Relaxed surfaces of Sb4Te3 (R-3m)

Miller indices refer to the conventional cell with roughly a = 4.3 Å, c = 83.6 Å. A slab's termination, or an adsorbate's site, needn't be the most stable one. Unless it was free, the lattice is the bulk crystal's, which may come from another functional.

A (0001) slab (8 Sb and 6 Te atoms), relaxed in r2SCAN+D4:
14
Lattice="4.3027 0 0 -2.1514 3.7263 0 0 0 39.558" pbc="T T F"
Te 0 0 7.128
Sb 2.151 1.242 8.796
Te 0 2.484 10.778
Sb 0 0 12.737
Te 2.151 1.242 14.439
Sb 0 2.484 17.069
Sb 0 0 18.589
Sb 2.151 1.242 20.969
Sb 0 2.484 22.489
Te 0 0 25.119
Sb 2.151 1.242 26.821
Te 0 2.484 28.78
Sb 0 0 30.762
Te 2.151 1.242 32.43
